Relaxed structures: Ni5GaSe2

One point defect at a time was put into a sheet of Ni5GaSe2: Se-on-Ga antisite; Se vacancy. The perfect cell has 32 atoms. Its lattice was held, and the atoms relaxed.

A sheet of Ni5GaSe2, relaxed in r2SCAN:
32
Lattice="7.1138 0 0 0 7.1138 0 0 0 19.6005" pbc="T T F"
Se 0 0 6.559
Se 3.557 0 6.559
Se 0 3.557 6.559
Se 3.557 3.557 6.559
Ni 1.778 0 8.03
Ni 5.335 0 8.03
Ni 0 1.778 8.03
Ni 3.557 1.778 8.03
Ni 1.778 3.557 8.03
Ni 5.335 3.557 8.03
Ni 0 5.335 8.03
Ni 3.557 5.335 8.03
Ni 0 0 9.8
Ni 3.557 0 9.8
Ga 1.778 1.778 9.8
Ga 5.335 1.778 9.8
Ni 0 3.557 9.8
Ni 3.557 3.557 9.8
Ga 1.778 5.335 9.8
Ga 5.335 5.335 9.8
Ni 1.778 0 11.57
Ni 5.335 0 11.57
Ni 0 1.778 11.57
Ni 3.557 1.778 11.57
Ni 1.778 3.557 11.57
Ni 5.335 3.557 11.57
Ni 0 5.335 11.57
Ni 3.557 5.335 11.57
Se 0 0 13.042
Se 3.557 0 13.042
Se 0 3.557 13.042
Se 3.557 3.557 13.042

A sheet of Ni5GaSe2, relaxed in PBEsol:
32
Lattice="7.0781 0 0 0 7.0781 0 0 0 19.6005" pbc="T T F"
Se 0 0 6.561
Se 3.539 0 6.561
Se 0 3.539 6.561
Se 3.539 3.539 6.561
Ni 1.77 0 8.027
Ni 5.309 0 8.027
Ni 0 1.77 8.027
Ni 3.539 1.77 8.027
Ni 1.77 3.539 8.027
Ni 5.309 3.539 8.027
Ni 0 5.309 8.027
Ni 3.539 5.309 8.027
Ni 0 0 9.8
Ni 3.539 0 9.8
Ga 1.77 1.77 9.8
Ga 5.309 1.77 9.8
Ni 0 3.539 9.8
Ni 3.539 3.539 9.8
Ga 1.77 5.309 9.8
Ga 5.309 5.309 9.8
Ni 1.77 0 11.573
Ni 5.309 0 11.573
Ni 0 1.77 11.573
Ni 3.539 1.77 11.573
Ni 1.77 3.539 11.573
Ni 5.309 3.539 11.573
Ni 0 5.309 11.573
Ni 3.539 5.309 11.573
Se 0 0 13.039
Se 3.539 0 13.039
Se 0 3.539 13.039
Se 3.539 3.539 13.039

A neutral Se-on-Ga antisite in a sheet of Ni5GaSe2, 32-atom cell, relaxed in r2SCAN:
32
Lattice="7.1138 0 0 0 7.1138 0 0 0 19.6005" pbc="T T F"
Se 3.576 3.576 6.552
Se 7.095 3.576 6.552
Se 3.576 7.095 6.552
Se 7.095 7.095 6.552
Ni 3.577 1.778 7.983
Ni 7.093 1.778 7.983
Ni 1.778 3.577 7.983
Ni 1.778 7.093 7.983
Ni 5.335 0.002 8.056
Ni 5.335 3.555 8.056
Ni 0.002 5.335 8.056
Ni 3.555 5.335 8.056
Ni 0.025 0.025 9.8
Ni 3.532 0.025 9.8
Se 1.778 1.778 9.8
Ga 5.335 1.778 9.8
Ni 0.025 3.532 9.8
Ni 3.532 3.532 9.8
Ga 1.778 5.335 9.8
Ga 5.335 5.335 9.8
Ni 5.335 0.002 11.545
Ni 5.335 3.555 11.545
Ni 0.002 5.335 11.545
Ni 3.555 5.335 11.545
Ni 3.577 1.778 11.618
Ni 7.093 1.778 11.618
Ni 1.778 3.577 11.618
Ni 1.778 7.093 11.618
Se 3.576 3.576 13.048
Se 7.095 3.576 13.048
Se 3.576 7.095 13.048
Se 7.095 7.095 13.048

A neutral Se-on-Ga antisite in a sheet of Ni5GaSe2, 32-atom cell, relaxed in PBEsol:
32
Lattice="7.0781 0 0 0 7.0781 0 0 0 19.6005" pbc="T T F"
Se 3.561 3.561 6.556
Se 7.056 3.561 6.556
Se 3.561 7.056 6.556
Se 7.056 7.056 6.556
Ni 3.552 1.77 7.981
Ni 7.065 1.77 7.981
Ni 1.77 3.552 7.981
Ni 1.77 7.065 7.981
Ni 5.309 0.004 8.057
Ni 5.309 3.535 8.057
Ni 0.004 5.309 8.057
Ni 3.535 5.309 8.057
Ni 0.029 0.029 9.8
Ni 3.51 0.029 9.8
Se 1.77 1.77 9.8
Ga 5.309 1.77 9.8
Ni 0.029 3.51 9.8
Ni 3.51 3.51 9.8
Ga 1.77 5.309 9.8
Ga 5.309 5.309 9.8
Ni 5.309 0.004 11.544
Ni 5.309 3.535 11.544
Ni 0.004 5.309 11.544
Ni 3.535 5.309 11.544
Ni 3.552 1.77 11.619
Ni 7.065 1.77 11.619
Ni 1.77 3.552 11.619
Ni 1.77 7.065 11.619
Se 3.561 3.561 13.045
Se 7.056 3.561 13.045
Se 3.561 7.056 13.045
Se 7.056 7.056 13.045

A neutral Se vacancy in a sheet of Ni5GaSe2, 32-atom cell, relaxed in r2SCAN:
31
Lattice="7.1138 0 0 0 7.1138 0 0 0 19.6005" pbc="T T F"
Se 0 0 6.579
Se 3.557 0 6.566
Se 0 3.557 6.566
Se 3.557 3.557 6.581
Ni 1.779 0 8.036
Ni 5.335 0 8.036
Ni 0 1.779 8.036
Ni 3.557 1.773 8.043
Ni 1.773 3.557 8.043
Ni 5.341 3.557 8.043
Ni 0 5.335 8.036
Ni 3.557 5.341 8.043
Ni 0 0 9.82
Ni 3.557 0 9.793
Ga 1.767 1.767 9.82
Ga 5.347 1.767 9.82
Ni 0 3.557 9.793
Ni 3.557 3.557 9.783
Ga 1.767 5.347 9.82
Ga 5.347 5.347 9.82
Ni 1.742 0 11.551
Ni 5.372 0 11.551
Ni 0 1.742 11.551
Ni 3.557 1.782 11.552
Ni 1.782 3.557 11.552
Ni 5.332 3.557 11.552
Ni 3.557 5.332 11.552
Ni 0 5.372 11.551
Se 3.557 0 12.994
Se 0 3.557 12.994
Se 3.557 3.557 13.01

A neutral Se vacancy in a sheet of Ni5GaSe2, 32-atom cell, relaxed in PBEsol:
31
Lattice="7.0781 0 0 0 7.0781 0 0 0 19.6005" pbc="T T F"
Se 0 0 6.581
Se 3.539 0 6.566
Se 0 3.539 6.566
Se 3.539 3.539 6.581
Ni 1.771 0 8.032
Ni 5.307 0 8.032
Ni 0 1.771 8.032
Ni 3.539 1.764 8.037
Ni 1.764 3.539 8.037
Ni 5.314 3.539 8.037
Ni 0 5.307 8.032
Ni 3.539 5.314 8.037
Ni 0 0 9.817
Ni 3.539 0 9.795
Ga 1.759 1.759 9.819
Ga 5.319 1.759 9.819
Ni 0 3.539 9.795
Ni 3.539 3.539 9.782
Ga 1.759 5.319 9.819
Ga 5.319 5.319 9.819
Ni 1.733 0 11.556
Ni 5.345 0 11.556
Ni 0 1.733 11.556
Ni 3.539 1.774 11.558
Ni 1.774 3.539 11.558
Ni 5.304 3.539 11.558
Ni 0 5.345 11.556
Ni 3.539 5.304 11.558
Se 3.539 0 12.99
Se 0 3.539 12.99
Se 3.539 3.539 13.012
